Relaxed structures: Fd-3m Ge(100) on I4/m Ba2CaWO6(001)

2 cells of Ge(100) on 1 of Ba2CaWO6(001), with [010] along [100]; the film is strained by +4.7% and +4.7% in the plane and −4.2% along its normal. The learned potential PET-MAD placed the film on the substrate, for up to three pairs of terminations. DFT then relaxed up to 6 Å on each side of the interface, with the rest of the substrate held and the rest of the film rigid, and the same atoms of each slab alone.

The interface (Ba10Ca5Ge32H4O30W5), relaxed in r2SCAN+rVV10:
86
Lattice="5.9248 0 0 0 5.9248 0 0 0 56" pbc="T T F"
Ca 2.965 2.96 6.822
O 1.341 1.306 6.992
O 4.62 1.337 7.002
O 1.31 4.583 7.008
O 4.59 4.616 7.009
W 0.003 0 7.211
O 0.006 0.006 9.016
Ba 2.967 0 8.987
Ba 0.004 2.962 8.985
O 2.962 2.955 9.174
O 4.269 1.552 11.139
O 1.556 1.654 11.137
W 2.962 2.96 11.11
O 4.37 4.267 11.13
O 1.655 4.366 11.133
Ca 0 5.922 11.216
O 2.962 2.962 13.059
Ba 2.962 0 13.233
Ba 0 2.962 13.233
O 0 0 13.407
W 0 0 15.328
O 1.396 1.32 15.328
O 4.605 1.396 15.328
Ca 2.962 2.962 15.328
O 1.32 4.529 15.328
O 4.529 4.605 15.328
O 0 0 17.25
Ba 2.962 0 17.424
Ba 0 2.962 17.424
O 2.962 2.962 17.598
Ca 0 0 19.519
O 1.566 1.643 19.519
O 4.282 1.566 19.519
W 2.962 2.962 19.519
O 4.359 4.282 19.519
O 1.643 4.359 19.519
O 2.99 2.991 21.444
Ba 5.922 2.956 21.586
Ba 2.957 5.923 21.585
O 5.822 5.825 21.782
O 1.364 1.346 23.47
O 4.537 1.347 23.715
Ca 2.941 2.943 23.735
O 1.328 4.521 23.716
W 5.912 5.914 23.714
O 4.545 4.562 23.883
O 0.216 0.217 25.555
Ba 2.879 0.022 25.663
Ba 0.018 2.884 25.663
O 2.701 2.704 26.132
Ge 2.89 2.893 27.978
Ge 4.748 4.752 27.99
Ge 3.726 0.738 29.23
Ge 0.734 3.729 29.231
Ge 5.244 2.178 30.62
Ge 2.174 5.247 30.62
Ge 3.7 3.704 31.928
Ge 0.72 0.724 32.034
Ge 2.209 2.212 33.347
Ge 5.171 5.175 33.347
Ge 3.69 0.731 34.702
Ge 0.728 3.693 34.702
Ge 5.171 2.212 36.056
Ge 2.209 5.175 36.056
Ge 0.728 0.731 37.41
Ge 3.69 3.693 37.41
Ge 2.209 2.212 38.765
Ge 5.171 5.175 38.765
Ge 3.69 0.731 40.119
Ge 0.728 3.693 40.119
Ge 5.171 2.212 41.474
Ge 2.209 5.175 41.474
Ge 0.728 0.731 42.828
Ge 3.69 3.693 42.828
Ge 2.208 2.214 44.188
Ge 5.171 5.176 44.188
Ge 3.689 0.733 45.553
Ge 0.727 3.695 45.553
Ge 5.168 2.216 46.904
Ge 2.206 5.179 46.904
Ge 0.734 0.743 48.223
Ge 3.696 3.705 48.223
H 1.599 1.604 49.136
H 4.561 4.566 49.136
H 2.853 2.857 49.168
H 5.815 5.819 49.168

The strained slab of Fd-3m Ge(100) alone (Ge32H4), relaxed in r2SCAN+rVV10:
36
Lattice="5.9248 0 0 0 5.9248 0 0 0 34.56" pbc="T T F"
Ge 5.683 5.692 6.56
Ge 1.499 1.509 7.342
Ge 3.768 0.679 8.039
Ge 0.67 3.777 8.04
Ge 5.102 2.269 9.463
Ge 2.264 5.108 9.462
Ge 0.74 0.745 10.78
Ge 3.713 3.719 10.902
Ge 2.227 2.229 12.206
Ge 5.19 5.191 12.206
Ge 3.708 0.748 13.56
Ge 0.746 3.71 13.56
Ge 5.19 2.229 14.915
Ge 2.227 5.191 14.915
Ge 0.746 0.748 16.269
Ge 3.708 3.71 16.269
Ge 2.227 2.229 17.624
Ge 5.19 5.191 17.624
Ge 3.708 0.748 18.978
Ge 0.746 3.71 18.978
Ge 5.19 2.229 20.333
Ge 2.227 5.191 20.333
Ge 0.746 0.748 21.687
Ge 3.708 3.71 21.687
Ge 2.227 2.23 23.046
Ge 5.189 5.193 23.046
Ge 3.708 0.749 24.412
Ge 0.746 3.711 24.412
Ge 5.186 2.233 25.762
Ge 2.224 5.195 25.762
Ge 0.752 0.759 27.082
Ge 3.714 3.722 27.082
H 1.617 1.62 27.995
H 2.871 2.873 28.027
H 4.58 4.583 27.995
H 5.833 5.835 28.027

The interface (Ba10Ca5Ge32H4O30W5), relaxed in r2SCAN+rVV10:
86
Lattice="5.9248 0 0 0 5.9248 0 0 0 56" pbc="T T F"
O 0.256 5.586 6.715
Ba 5.882 3.109 7.005
Ba 2.755 5.875 7.016
O 2.94 3.074 7.066
Ca 5.881 0.01 8.942
O 4.086 1.411 8.919
O 1.399 1.8 8.934
W 2.94 2.955 8.981
O 4.487 4.112 9.047
O 1.785 4.493 9.101
O 2.956 2.867 10.911
Ba 2.966 0.006 11.136
Ba 0.012 2.97 11.128
O 5.916 0.013 11.273
W 0 0 13.192
O 1.396 1.32 13.192
O 4.605 1.396 13.192
Ca 2.962 2.962 13.192
O 1.32 4.529 13.192
O 4.529 4.605 13.192
O 0 0 15.113
Ba 2.962 0 15.287
Ba 0 2.962 15.287
O 2.962 2.962 15.461
Ca 0 0 17.383
O 1.566 1.643 17.383
O 4.282 1.566 17.383
W 2.962 2.962 17.383
O 4.359 4.282 17.383
O 1.643 4.359 17.383
O 2.962 2.962 19.304
Ba 2.962 0 19.478
Ba 0 2.962 19.478
O 0 0 19.652
O 1.419 1.357 21.434
Ca 2.99 2.986 21.542
W 0.048 0.041 21.585
O 4.624 1.41 21.575
O 1.361 4.564 21.563
O 4.579 4.624 21.686
O 0.174 0.155 23.513
Ba 2.996 0.073 23.619
Ba 0.074 2.992 23.615
O 2.666 2.665 23.766
O 4.374 4.368 25.273
O 4.335 1.676 25.551
W 3.107 3.097 25.556
O 1.683 4.316 25.575
Ca 0.047 0.039 25.89
O 1.696 1.667 26.291
Ge 1.737 1.692 28.161
Ge 3.528 3.482 28.185
Ge 5.499 2.497 29.315
Ge 2.545 5.454 29.315
Ge 4.079 0.954 30.721
Ge 0.999 4.035 30.72
Ge 2.541 2.496 32.031
Ge 5.49 5.444 32.142
Ge 1.056 1.004 33.451
Ge 4.018 3.966 33.451
Ge 5.499 2.485 34.806
Ge 2.537 5.447 34.806
Ge 4.018 1.004 36.16
Ge 1.056 3.966 36.16
Ge 2.537 2.485 37.515
Ge 5.499 5.447 37.515
Ge 1.056 1.004 38.869
Ge 4.018 3.966 38.869
Ge 5.499 2.485 40.224
Ge 2.537 5.447 40.224
Ge 4.018 1.004 41.578
Ge 1.056 3.966 41.578
Ge 2.537 2.485 42.933
Ge 5.499 5.447 42.933
Ge 1.055 1.005 44.292
Ge 4.017 3.968 44.292
Ge 5.499 2.486 45.658
Ge 2.536 5.449 45.658
Ge 4.015 1.008 47.008
Ge 1.052 3.97 47.008
Ge 2.543 2.497 48.327
Ge 5.505 5.459 48.327
H 0.446 0.395 49.241
H 3.408 3.358 49.241
H 1.7 1.648 49.273
H 4.662 4.611 49.273
